Relaxed point defects in AgAu2O15Sc6Ga3 (Cmc21)

Each is one defect in a periodic cell, named by the atoms that it adds and removes. Nearby atoms may have rearranged, and its site needn't be the most stable one. Unless it was free, the lattice is the bulk crystal's, which may come from another functional.

Ga in place of one O atom (Ag6Au12Ga19O89Sc36, charge -3), loosely relaxed in r2SCAN:
162
Lattice="-9.7895 0 0 -4.8947 -8.4784 0 0 0 23.925" pbc="T T T"
Au -8.148 -2.832 0.006
O -6.441 -5.683 2.01
O -3.294 -5.658 1.981
O -9.737 -5.57 2.048
O -11.335 -2.864 1.989
O -8.186 -2.812 2.033
O -4.847 -2.751 2.048
O -6.467 -0.047 2.017
O -3.299 -0.005 2.001
O -14.606 -8.403 2.074
Sc -11.38 -6.581 2.831
Sc -1.576 -0.917 2.849
Sc -6.474 -3.75 2.924
Sc -3.246 -3.754 2.911
Sc -8.127 -6.57 2.956
Sc -8.134 -0.915 3.079
Sc -4.857 -6.589 3.206
Sc -9.749 -3.771 3.192
Sc -4.863 -0.953 3.188
O -6.569 -7.599 3.986
O -12.898 -7.48 3.993
O -9.789 -7.434 3.962
O -11.485 -4.772 3.984
O -8.035 -4.724 3.972
O -4.839 -4.623 3.983
O -6.547 -1.945 3.975
O -3.11 -1.907 3.972
O -9.824 -1.802 3.985
O -9.75 -3.767 5.639
O -4.874 -0.951 5.601
O -4.868 -6.588 5.653
O -8.11 -0.912 5.77
Ga -9.719 -7.55 5.879
O -8.112 -6.565 5.913
Ga -11.398 -4.704 5.892
Ga -8.108 -4.684 5.948
O -6.46 -3.771 5.931
Ga -9.738 -1.876 5.933
Ga -3.227 -1.857 5.893
Ga -13.034 -7.523 5.96
Ga -6.493 -7.514 5.962
Ga -4.863 -4.723 5.986
O -3.257 -3.747 6.037
Ga -6.493 -1.887 5.958
O -11.367 -6.623 6.13
O -1.583 -0.92 6.093
O -9.609 -7.694 7.766
O -11.337 -4.64 7.772
O -8.139 -4.621 7.835
O -9.624 -1.946 7.801
O -6.482 -1.875 7.835
O -3.359 -1.767 7.786
O -13.169 -7.485 7.874
O -6.413 -7.401 7.877
O -4.852 -4.844 7.931
Sc -11.281 -6.691 8.501
Sc -3.216 -3.636 8.673
Sc -1.571 -0.935 8.703
Sc -8.141 -6.567 8.837
Sc -6.474 -3.745 8.886
Sc -9.799 -3.76 8.984
Sc -8.108 -0.917 8.954
Sc -4.868 -0.945 9.061
Sc -4.89 -6.631 9.182
O -9.785 -5.712 9.617
O -1.637 -2.709 9.61
O -11.384 -8.443 9.655
O -4.854 -2.856 9.8
O -9.819 -0.132 9.822
O -8.068 -8.44 9.907
O -6.643 -5.584 9.924
O -8.103 -2.815 9.953
Ga -12.226 -5.47 10.781
Ag -4.532 -3.586 11.944
Au -8.174 -8.391 11.951
Au -4.255 -6.452 12.026
Au -6.731 -5.565 11.995
Ag -9.495 -5.544 11.957
Au -8.234 -2.845 11.995
Ag -10.109 -0.581 11.967
Au -11.501 -7.437 12.13
Au -11.516 -3.644 12.179
O -8.246 -8.437 14
O -8.259 -2.787 14.038
O -6.575 -5.6 14.056
O -4.922 -2.909 14.087
O -0.057 -0.097 14.108
O -6.449 -0.018 14.145
O -1.575 -2.678 14.185
O -9.805 -5.732 14.252
O -3.399 -5.595 14.264
Sc -13.067 -7.533 14.889
Sc -6.552 -7.542 14.927
Sc -11.466 -4.697 14.907
Sc -6.528 -1.889 14.91
Sc -3.309 -1.885 14.915
Sc -8.225 -4.714 14.988
Sc -9.847 -7.524 15.236
Sc -4.902 -4.691 15.247
Sc -9.844 -1.847 15.277
O -4.973 -6.735 16.086
O -11.561 -6.557 16.103
O -8.046 -6.567 16.103
O -9.815 -3.843 16.106
O -6.68 -3.703 16.092
O -3.194 -3.665 16.107
O -4.898 -1.069 16.092
O -8.076 -0.891 16.084
O -1.808 -0.833 16.108
O -9.814 -7.536 17.775
O -4.922 -4.711 17.758
O -9.832 -1.857 17.765
Ga -11.452 -6.601 17.979
Ga -8.183 -6.601 17.988
Ga -4.93 -6.598 17.969
Ga -6.56 -3.774 17.977
Ga -3.286 -3.768 17.985
Ga -9.818 -3.75 17.988
Ga -8.18 -0.942 17.971
Ga -4.922 -0.943 17.976
Ga -1.677 -0.929 17.993
O -13.093 -7.538 18.231
O -11.44 -4.711 18.229
O -8.194 -4.715 18.216
O -6.548 -1.887 18.226
O -6.552 -7.532 18.278
O -3.296 -1.882 18.264
O -11.351 -6.663 19.928
O -8.292 -6.651 19.941
O -4.92 -6.447 19.931
O -6.461 -3.835 19.93
O -3.394 -3.839 19.928
O -9.811 -3.618 19.93
O -8.284 -1.013 19.93
O -1.556 -1.008 19.944
O -4.933 -0.797 19.933
Sc -13.1 -7.541 20.741
Sc -6.542 -7.537 20.742
Sc -11.437 -4.715 20.739
Sc -3.311 -1.886 20.737
Sc -8.203 -4.711 20.762
Sc -6.545 -1.888 20.753
Sc -9.824 -7.518 21.116
Sc -4.927 -4.693 21.109
Sc -9.819 -1.86 21.122
O -4.919 -8.383 21.849
O -9.823 -5.558 21.842
O -4.921 -2.737 21.839
O -13.003 -5.688 21.878
O -6.63 -5.689 21.898
O -8.113 -2.86 21.91
O -1.74 -2.867 21.884
O -6.635 -0.037 21.9
O -3.218 -0.037 21.889
Ag -4.837 -8.353 23.92
Au -13.039 -5.673 23.888
Au -6.54 -5.68 23.912
Ag -9.752 -5.509 23.905
Au -11.436 -2.855 23.895
Ag -4.88 -2.695 23.903
Au -6.557 -0.035 23.917
Au -3.251 -0.02 23.902

Ga in place of one O atom (Ag6Au12Ga19O89Sc36, charge +2, atomic moments summing to 0.8 μB), loosely relaxed in r2SCAN:
162
Lattice="-9.7895 0 0 -4.8947 -8.4784 0 0 0 23.925" pbc="T T T"
Au -8.167 -8.474 -0.002
O -6.494 -5.667 2.039
O -3.353 -5.673 2.03
O -11.389 -2.858 2.038
O -8.245 -2.849 2.039
O -6.499 -0.032 2.039
O -3.354 -0.023 2.038
O -4.91 -8.4 2.088
O -9.816 -5.566 2.092
O -4.925 -2.747 2.095
Sc -11.441 -6.579 2.895
Sc -8.192 -6.573 2.914
Sc -3.305 -3.753 2.913
Sc -6.546 -3.749 2.927
Sc -8.193 -0.929 2.924
Sc -1.645 -0.925 2.895
Sc -4.92 -6.595 3.19
Sc -9.816 -3.775 3.203
Sc -4.927 -0.951 3.204
O -6.643 -7.574 4.03
O -9.829 -7.43 4.028
O -3.184 -1.922 4.038
O -9.819 -1.789 4.047
O -12.978 -7.558 4.054
O -11.56 -4.76 4.065
O -8.088 -4.731 4.056
O -4.92 -4.609 4.067
O -6.664 -1.931 4.069
O -4.931 -0.937 5.742
O -4.935 -6.593 5.798
O -9.834 -3.773 5.806
Ga -9.794 -7.536 5.925
Ga -6.572 -7.524 5.942
Ga -9.82 -1.869 5.95
Ga -3.289 -1.854 5.936
Ga -13.09 -7.524 5.961
Ga -11.473 -4.704 5.971
Ga -8.186 -4.704 5.974
Ga -4.926 -4.709 5.983
Ga -6.565 -1.872 5.989
O -8.189 -6.582 6.119
O -11.434 -6.606 6.23
O -6.549 -3.769 6.238
O -3.308 -3.738 6.216
O -8.196 -0.912 6.191
O -1.658 -0.918 6.175
O -9.758 -7.654 7.916
O -6.531 -7.456 7.94
O -9.821 -1.986 7.909
O -6.473 -1.801 7.943
O -3.4 -1.778 7.905
O -13.188 -7.424 7.975
O -4.876 -4.848 7.99
O -11.437 -4.68 7.971
O -8.294 -4.693 7.953
Sc -11.378 -6.677 8.586
Sc -3.335 -3.634 8.682
Sc -6.545 -3.746 8.793
Sc -8.2 -0.927 8.825
Sc -1.655 -0.925 8.774
Sc -8.192 -6.591 8.858
Sc -9.811 -3.726 9.011
Sc -5.016 -6.651 9.068
Sc -4.938 -0.948 9.149
O -8.115 -8.463 9.942
O -11.502 -8.394 9.892
O -9.98 -5.679 9.944
O -6.646 -5.596 9.927
O -4.914 -2.886 9.859
O -8.134 -2.792 9.91
O -1.739 -2.79 9.885
O -0.066 -0.103 9.851
Ga -11.234 -5.288 11.415
Au -3.743 -5.882 11.552
Au -11.442 -8.38 11.938
Au -6.421 -5.541 11.945
Ag -4.812 -2.909 11.95
Au -1.659 -2.751 11.937
Ag -9.766 -0.113 11.934
Au -8.153 -2.855 11.952
Au -3.228 -0.167 11.968
Ag -9.022 -6.082 12.156
O -11.391 -8.416 13.953
O -3.306 -5.693 13.992
O -6.5 -5.597 13.956
O -8.197 -2.891 13.97
O -4.811 -2.855 14.016
O -1.627 -2.769 13.957
O -3.301 -0.075 13.981
O -9.728 -0.043 14
O -9.716 -5.69 14.113
Sc -6.496 -7.562 14.845
Sc -11.435 -4.744 14.845
Sc -6.503 -1.904 14.823
Sc -4.845 -4.721 15.049
Sc -13.058 -7.516 15.056
Sc -9.787 -7.534 15.149
Sc -9.769 -1.876 15.085
Sc -8.167 -4.718 15.2
Sc -3.272 -1.907 15.154
O -8.033 -6.683 15.994
O -4.981 -6.642 15.982
O -11.425 -6.521 15.996
O -9.882 -3.787 15.991
O -3.16 -3.833 15.997
O -6.5 -3.679 15.98
O -8.055 -1.005 15.969
O -4.983 -0.993 15.99
O -1.614 -0.863 15.983
O -8.157 -4.72 17.707
O -3.26 -1.889 17.737
O -13.052 -7.544 17.774
O -9.779 -7.535 17.775
O -4.883 -4.713 17.817
O -9.778 -1.879 17.81
Ga -11.423 -6.606 17.945
Ga -4.886 -6.595 17.932
Ga -9.784 -3.764 17.943
Ga -6.517 -3.778 17.929
Ga -1.625 -0.952 17.94
Ga -8.146 -0.945 17.924
Ga -4.887 -0.943 17.946
Ga -8.144 -6.603 17.954
Ga -3.255 -3.775 17.95
O -6.512 -7.548 18.185
O -11.409 -4.72 18.18
O -6.514 -1.892 18.178
O -11.43 -6.706 19.878
O -8.233 -6.544 19.878
O -4.807 -6.542 19.877
O -6.556 -3.882 19.867
O -9.691 -3.721 19.874
O -3.33 -3.714 19.881
O -1.657 -1.056 19.877
O -8.226 -0.899 19.874
O -4.8 -0.885 19.878
Sc -6.512 -7.55 20.685
Sc -11.407 -4.723 20.69
Sc -6.517 -1.897 20.68
Sc -13.069 -7.55 20.977
Sc -9.793 -7.526 20.978
Sc -8.172 -4.719 20.997
Sc -4.9 -4.7 20.955
Sc -9.79 -1.872 20.956
Sc -3.278 -1.895 20.999
O -4.958 -8.455 21.83
O -9.854 -5.626 21.839
O -4.964 -2.803 21.831
O -8.102 -8.442 21.9
O -6.522 -5.719 21.896
O -13.001 -5.619 21.889
O -11.414 -2.894 21.896
O -8.106 -2.79 21.897
O -6.527 -0.068 21.896
Ag -4.948 -8.402 23.912
Au -6.512 -5.685 23.92
Ag -9.85 -5.57 23.919
Au -3.275 -5.648 23.912
Au -11.406 -2.865 23.92
Au -8.169 -2.82 23.921
Ag -4.969 -2.756 23.916
Au -6.521 -0.043 23.92

Ga in place of one O atom (Ag6Au12Ga19O89Sc36, charge -2, atomic moments summing to 0.8 μB), loosely relaxed in r2SCAN:
162
Lattice="-9.7895 0 0 -4.8947 -8.4784 0 0 0 23.925" pbc="T T T"
Ag -14.602 -8.364 0
Au -6.546 -5.697 0.009
Ag -9.707 -5.523 0.007
Au -8.146 -2.818 0.005
Au -6.555 -0.045 0
Au -3.247 -0.004 0.003
O -8.163 -8.467 2.034
O -6.437 -5.732 2.038
O -3.274 -5.664 1.989
O -11.309 -2.894 1.99
O -8.166 -2.804 2.033
O -4.795 -2.764 2.037
O -6.451 -0.085 2.028
O -14.551 -8.427 2.082
O -9.67 -5.595 2.089
Sc -11.345 -6.602 2.806
Sc -6.45 -3.766 2.831
Sc -1.539 -0.932 2.817
Sc -3.211 -3.77 2.929
Sc -8.093 -6.589 3.124
Sc -8.102 -0.934 3.139
Sc -4.823 -6.61 3.195
Sc -9.717 -3.783 3.183
Sc -4.832 -0.973 3.176
O -6.487 -7.659 4.005
O -12.863 -7.477 4
O -9.813 -7.474 3.976
O -11.457 -4.794 3.993
O -7.963 -4.665 3.999
O -4.839 -4.619 4.005
O -6.494 -2.014 3.993
O -3.071 -1.921 3.984
O -9.817 -1.825 3.996
O -4.839 -0.966 5.629
O -8.082 -6.592 5.731
O -4.833 -6.604 5.681
O -9.722 -3.789 5.66
O -8.08 -0.933 5.725
Ga -9.694 -7.572 5.897
Ga -11.356 -4.734 5.893
Ga -9.704 -1.899 5.937
Ga -6.459 -1.904 5.947
Ga -3.187 -1.865 5.889
Ga -13.002 -7.543 5.958
Ga -6.457 -7.53 5.978
Ga -8.085 -4.71 5.957
Ga -4.826 -4.736 5.958
O -3.21 -3.762 6.085
O -11.339 -6.648 6.159
O -6.434 -3.79 6.157
O -1.541 -0.936 6.168
O -9.546 -7.658 7.789
O -11.273 -4.676 7.788
O -9.558 -1.964 7.814
O -6.459 -1.814 7.845
O -3.346 -1.769 7.786
O -13.124 -7.529 7.885
O -6.434 -7.379 7.889
O -4.792 -4.887 7.924
O -8.181 -4.73 7.85
Sc -11.256 -6.702 8.493
Sc -3.174 -3.654 8.602
Sc -6.449 -3.768 8.739
Sc -1.534 -0.951 8.668
Sc -8.12 -6.588 8.953
Sc -9.77 -3.767 9.009
Sc -8.071 -0.929 8.991
Sc -4.832 -0.967 9.068
Sc -4.864 -6.632 9.17
O -1.614 -2.723 9.587
O -11.326 -8.432 9.72
O -9.796 -5.731 9.759
O -4.833 -2.904 9.772
O -9.802 -0.13 9.819
O -6.598 -5.553 9.925
O -8.05 -2.849 9.933
O -3.138 -0.006 9.926
Ga -12.273 -5.451 10.744
Ag -4.717 -3.218 11.931
Au -8.148 -8.449 11.959
Au -11.774 -7.615 12.044
Ag -9.657 -5.719 11.978
Au -6.791 -5.514 11.981
Au -8.201 -2.84 11.974
Ag -9.992 -0.473 11.965
Au -4.315 -6.274 12.061
Au -11.619 -3.664 12.181
O -8.265 -8.435 13.992
O -6.606 -5.592 14.031
O -8.28 -2.784 14.012
O -11.374 -8.477 14.109
O -4.944 -2.9 14.069
O -0.079 -0.081 14.102
O -9.82 -5.725 14.156
O -3.433 -5.584 14.249
O -1.604 -2.671 14.151
Sc -13.095 -7.521 14.9
Sc -6.577 -7.53 14.931
Sc -11.495 -4.685 14.893
Sc -6.56 -1.874 14.903
Sc -3.325 -1.875 14.92
Sc -8.248 -4.701 14.988
Sc -9.868 -7.52 15.222
Sc -4.926 -4.682 15.264
Sc -9.87 -1.841 15.258
O -5.003 -6.712 16.076
O -8.092 -6.554 16.077
O -11.56 -6.537 16.073
O -9.85 -3.845 16.077
O -6.703 -3.689 16.072
O -3.219 -3.658 16.091
O -4.931 -1.047 16.072
O -8.101 -0.886 16.067
O -1.824 -0.831 16.091
O -4.948 -4.691 17.743
O -9.855 -1.851 17.749
O -9.839 -7.52 17.764
Ga -11.477 -6.581 17.971
Ga -8.211 -6.584 17.983
Ga -4.956 -6.578 17.973
Ga -6.59 -3.755 17.973
Ga -9.847 -3.742 17.978
Ga -3.312 -3.747 17.982
Ga -8.206 -0.927 17.965
Ga -4.947 -0.924 17.972
Ga -1.697 -0.912 17.985
O -13.113 -7.519 18.188
O -6.58 -7.515 18.242
O -11.469 -4.696 18.201
O -8.22 -4.701 18.172
O -6.57 -1.871 18.208
O -3.32 -1.863 18.234
O -11.377 -6.647 19.924
O -8.305 -6.631 19.94
O -4.942 -6.442 19.927
O -6.493 -3.826 19.925
O -3.408 -3.821 19.923
O -9.83 -3.619 19.925
O -8.303 -0.99 19.92
O -1.582 -0.988 19.935
O -4.95 -0.785 19.93
Sc -3.33 -1.871 20.747
Sc -13.118 -7.527 20.759
Sc -6.563 -7.525 20.763
Sc -11.456 -4.703 20.754
Sc -8.225 -4.7 20.789
Sc -6.565 -1.874 20.753
Sc -9.844 -7.505 21.112
Sc -4.948 -4.679 21.1
Sc -9.84 -1.848 21.106
O -4.943 -2.726 21.831
O -4.938 -8.378 21.852
O -13.028 -5.673 21.883
O -6.642 -5.675 21.915
O -9.844 -5.551 21.859
O -1.754 -2.851 21.884
O -8.134 -2.841 21.908
O -6.651 -0.024 21.906
O -3.241 -0.021 21.906
Au -13.039 -5.67 23.894
Au -11.43 -2.863 23.895
Ag -4.844 -2.682 23.893

Ga in place of one Ag atom (Ag5Au12Ga19O90Sc36, charge +2), loosely relaxed in r2SCAN:
162
Lattice="-9.7895 0 0 -4.8947 -8.4784 0 0 0 23.925" pbc="T T T"
Au -13.056 -5.753 -0.002
Au -6.541 -5.729 -0.001
Ag -9.781 -5.562 0
Ag -4.892 -2.714 -0.002
O -4.891 -8.373 1.722
O -6.475 -5.688 2.009
O -3.311 -5.687 2.008
O -11.382 -2.88 2.005
O -8.194 -2.876 2.005
O -6.469 -0.02 2.004
O -3.314 -0.02 2.006
O -9.78 -5.605 2.072
O -4.887 -2.773 2.073
Sc -1.64 -0.952 2.895
Sc -8.138 -0.949 2.898
Sc -11.396 -6.592 2.978
Sc -8.174 -6.592 2.996
Sc -6.51 -3.752 2.963
Sc -3.268 -3.754 2.977
Sc -4.89 -6.576 3.25
Sc -9.783 -3.785 3.207
Sc -4.889 -0.959 3.205
O -9.788 -1.76 3.946
O -13.014 -7.604 3.973
O -6.555 -7.609 3.973
O -9.791 -7.481 4.013
O -11.5 -4.751 4.009
O -8.067 -4.743 4.01
O -4.895 -4.65 4.016
O -6.627 -1.904 3.997
O -3.154 -1.899 3.999
O -4.893 -6.598 5.726
O -9.787 -3.76 5.701
O -4.893 -0.961 5.724
Ga -13.05 -7.542 5.967
Ga -9.787 -7.548 5.983
Ga -6.525 -7.542 5.969
O -11.421 -6.602 6.012
O -8.154 -6.602 5.992
Ga -11.423 -4.711 5.975
Ga -8.15 -4.711 5.976
Ga -4.892 -4.711 5.996
O -6.518 -3.763 6.04
O -3.267 -3.764 6.025
Ga -9.787 -1.879 5.951
Ga -6.532 -1.884 5.981
Ga -3.253 -1.884 5.982
O -8.163 -0.942 6.041
O -1.622 -0.942 6.053
O -9.782 -7.626 7.911
O -13.106 -7.493 7.907
O -6.473 -7.486 7.907
O -4.889 -4.801 7.921
O -11.362 -4.673 7.905
O -8.214 -4.681 7.905
O -9.784 -1.983 7.902
O -6.466 -1.841 7.915
O -3.321 -1.848 7.916
Sc -1.611 -0.94 8.843
Sc -11.405 -6.592 8.866
Sc -8.165 -6.592 8.882
Sc -6.511 -3.763 8.863
Sc -3.27 -3.763 8.875
Sc -8.169 -0.939 8.855
Sc -4.89 -6.614 9.066
Sc -9.785 -3.784 9.06
Sc -4.889 -0.96 9.072
O -11.465 -8.458 9.934
O -8.104 -8.461 9.936
O -9.791 -5.707 9.878
O -13.002 -5.633 9.937
O -6.566 -5.63 9.938
O -4.895 -2.883 9.88
O -8.11 -2.806 9.932
O -1.669 -2.804 9.932
O -9.79 -0.058 9.87
Au -11.415 -8.453 11.973
Au -8.154 -8.463 11.975
Ag -9.8 -5.757 11.972
Au -6.512 -5.627 11.976
Au -3.262 -5.636 11.975
Ag -4.902 -2.931 11.976
Au -8.155 -2.806 11.971
Au -1.619 -2.798 11.971
Ag -9.8 -0.108 11.968
O -11.363 -8.453 14.013
O -8.22 -8.455 14.014
O -6.468 -5.624 14.014
O -3.326 -5.626 14.013
O -11.367 -2.797 14.011
O -8.217 -2.798 14.011
O -9.794 -5.73 14.068
O -4.9 -2.903 14.073
O -9.795 -0.076 14.067
Sc -13.07 -7.552 14.91
Sc -6.519 -7.552 14.914
Sc -11.414 -4.722 14.908
Sc -8.175 -4.722 14.906
Sc -6.52 -1.898 14.916
Sc -3.279 -1.898 14.914
Sc -9.794 -7.529 15.2
Sc -4.9 -4.703 15.202
Sc -9.794 -1.872 15.201
O -4.897 -6.693 16.035
O -11.525 -6.553 16.029
O -8.06 -6.552 16.029
O -9.792 -3.861 16.028
O -6.63 -3.728 16.039
O -3.166 -3.727 16.038
O -4.897 -1.045 16.042
O -8.061 -0.9 16.039
O -1.735 -0.903 16.039
O -9.79 -7.533 17.742
O -4.896 -4.714 17.759
O -9.79 -1.878 17.75
Ga -11.424 -6.598 17.95
Ga -8.157 -6.598 17.95
Ga -4.896 -6.6 17.964
Ga -9.79 -3.763 17.954
Ga -6.536 -3.773 17.961
Ga -3.256 -3.774 17.96
Ga -8.163 -0.944 17.973
Ga -4.896 -0.942 17.965
Ga -1.629 -0.944 17.973
O -13.055 -7.542 18.162
O -6.525 -7.542 18.158
O -11.408 -4.716 18.158
O -8.173 -4.717 18.159
O -6.537 -1.885 18.177
O -3.255 -1.885 18.18
O -11.347 -6.659 19.918
O -8.234 -6.66 19.92
O -4.897 -6.523 19.946
O -6.449 -3.84 19.917
O -3.345 -3.842 19.915
O -9.791 -3.623 19.931
O -4.897 -0.825 19.919
O -8.288 -0.982 19.965
O -1.504 -0.98 19.965
Sc -13.033 -7.532 20.759
Sc -6.551 -7.532 20.763
Sc -11.403 -4.716 20.764
Sc -8.185 -4.714 20.764
Sc -6.516 -1.896 20.771
Sc -3.281 -1.896 20.767
Sc -4.899 -4.689 21.042
Sc -9.794 -7.529 21.079
Sc -9.795 -1.894 21.136
O -4.896 -2.762 21.848
O -12.996 -5.699 21.916
O -6.589 -5.698 21.917
O -9.79 -5.583 21.852
O -8.087 -2.883 21.908
O -1.712 -2.885 21.906
O -6.594 -0.037 21.9
O -3.201 -0.04 21.902
O -4.894 -8.367 22.188
Ga -4.907 -7.727 23.916
Au -8.12 -2.93 23.919
Au -1.699 -2.938 23.918
Au -3.248 -0.057 23.916
Au -6.547 -0.036 23.914

Ga in place of one Ag atom (Ag5Au12Ga19O90Sc36, charge +1, atomic moments summing to 0.8 μB), loosely relaxed in r2SCAN:
162
Lattice="-9.7895 0 0 -4.8947 -8.4784 0 0 0 23.925" pbc="T T T"
Au -13.035 -5.71 0
Au -6.551 -5.708 0
Ag -9.774 -5.555 -0.001
Ag -4.887 -2.717 0
O -4.887 -8.421 1.844
O -6.484 -5.682 2.032
O -3.304 -5.676 2.032
O -11.376 -2.876 2.015
O -8.201 -2.873 2.013
O -6.473 -0.023 2.013
O -3.314 -0.02 2.017
O -9.78 -5.602 2.084
O -4.887 -2.769 2.083
Sc -8.16 -0.943 2.899
Sc -1.621 -0.943 2.894
Sc -11.399 -6.589 2.966
Sc -8.17 -6.589 2.987
Sc -6.512 -3.757 2.954
Sc -3.268 -3.757 2.971
Sc -4.891 -6.591 3.232
Sc -9.784 -3.788 3.21
Sc -4.89 -0.96 3.209
O -13.001 -7.598 3.998
O -6.567 -7.607 3.998
O -9.794 -7.479 4.024
O -11.499 -4.75 4.028
O -8.068 -4.739 4.029
O -4.897 -4.65 4.029
O -6.626 -1.911 4.014
O -3.156 -1.903 4.017
O -9.789 -1.778 3.985
O -4.894 -6.599 5.747
O -9.788 -3.768 5.736
O -4.893 -0.956 5.746
Ga -13.049 -7.54 5.97
Ga -9.787 -7.545 5.984
Ga -6.526 -7.541 5.972
O -8.156 -6.599 6.022
Ga -11.424 -4.711 5.984
Ga -8.151 -4.711 5.984
Ga -4.892 -4.712 5.992
Ga -9.787 -1.884 5.956
Ga -6.532 -1.884 5.976
Ga -3.255 -1.885 5.979
O -11.419 -6.6 6.052
O -6.519 -3.765 6.079
O -3.267 -3.765 6.057
O -8.163 -0.942 6.082
O -1.623 -0.942 6.095
O -9.78 -7.627 7.921
O -13.108 -7.488 7.918
O -6.473 -7.48 7.918
O -4.887 -4.805 7.928
O -11.361 -4.67 7.92
O -8.218 -4.682 7.92
O -9.784 -1.99 7.912
O -6.461 -1.838 7.921
O -3.326 -1.848 7.922
Sc -6.509 -3.762 8.848
Sc -8.169 -0.938 8.839
Sc -1.612 -0.939 8.826
Sc -11.404 -6.592 8.858
Sc -8.165 -6.591 8.882
Sc -3.271 -3.763 8.868
Sc -4.89 -6.613 9.07
Sc -9.784 -3.784 9.068
Sc -4.89 -0.96 9.073
O -11.467 -8.457 9.935
O -8.101 -8.462 9.938
O -9.793 -5.709 9.885
O -13.001 -5.631 9.941
O -6.566 -5.625 9.942
O -4.897 -2.885 9.883
O -8.106 -2.803 9.933
O -1.672 -2.8 9.934
O -9.791 -0.062 9.869
Au -11.417 -8.457 11.97
Au -8.153 -8.468 11.972
Ag -9.801 -5.76 11.973
Au -6.514 -5.629 11.975
Au -3.262 -5.64 11.974
Ag -4.904 -2.933 11.973
Au -8.155 -2.809 11.968
Au -1.622 -2.802 11.969
Ag -9.8 -0.111 11.964
O -11.363 -8.452 14.007
O -8.22 -8.454 14.009
O -6.468 -5.624 14.01
O -3.325 -5.626 14.009
O -11.365 -2.798 14.006
O -8.218 -2.799 14.005
O -9.794 -5.73 14.064
O -4.899 -2.904 14.066
O -9.795 -0.077 14.061
Sc -13.069 -7.552 14.911
Sc -6.519 -7.551 14.915
Sc -11.414 -4.723 14.91
Sc -8.175 -4.723 14.908
Sc -6.52 -1.898 14.913
Sc -3.279 -1.898 14.912
Sc -9.794 -7.528 15.205
Sc -4.899 -4.702 15.206
Sc -9.794 -1.873 15.205
O -4.896 -6.69 16.023
O -11.524 -6.554 16.02
O -8.061 -6.553 16.02
O -9.792 -3.861 16.02
O -6.63 -3.728 16.027
O -3.166 -3.727 16.026
O -4.898 -1.043 16.027
O -8.061 -0.902 16.025
O -1.734 -0.904 16.026
O -9.79 -7.533 17.722
O -4.896 -4.713 17.733
O -9.79 -1.878 17.726
Ga -11.426 -6.599 17.952
Ga -8.155 -6.599 17.953
Ga -4.896 -6.598 17.961
Ga -9.791 -3.764 17.955
Ga -6.534 -3.772 17.957
Ga -3.258 -3.772 17.957
Ga -8.161 -0.944 17.968
Ga -4.896 -0.941 17.96
Ga -1.632 -0.944 17.968
O -13.058 -7.542 18.126
O -6.522 -7.542 18.122
O -11.413 -4.717 18.129
O -8.169 -4.717 18.13
O -6.531 -1.885 18.141
O -3.26 -1.885 18.143
O -11.351 -6.665 19.905
O -8.23 -6.667 19.906
O -4.898 -6.516 19.927
O -6.447 -3.833 19.901
O -3.346 -3.834 19.901
O -9.792 -3.635 19.912
O -8.269 -0.988 19.936
O -1.524 -0.986 19.935
O -4.898 -0.828 19.907
Sc -13.053 -7.542 20.783
Sc -6.533 -7.543 20.787
Sc -11.407 -4.72 20.769
Sc -8.18 -4.719 20.768
Sc -6.516 -1.898 20.779
Sc -3.28 -1.897 20.776
Sc -9.794 -7.527 21.073
Sc -4.899 -4.694 21.052
Sc -9.793 -1.882 21.12
O -9.79 -5.585 21.838
O -4.896 -2.762 21.842
O -12.99 -5.685 21.894
O -6.596 -5.686 21.895
O -8.092 -2.878 21.898
O -1.706 -2.878 21.898
O -6.591 -0.039 21.897
O -3.206 -0.039 21.898
O -4.893 -8.41 22.067
Ga -4.898 -7.771 23.915
Au -8.133 -2.904 23.918
Au -1.676 -2.902 23.919
Au -6.546 -0.028 23.917
Au -3.255 -0.036 23.92
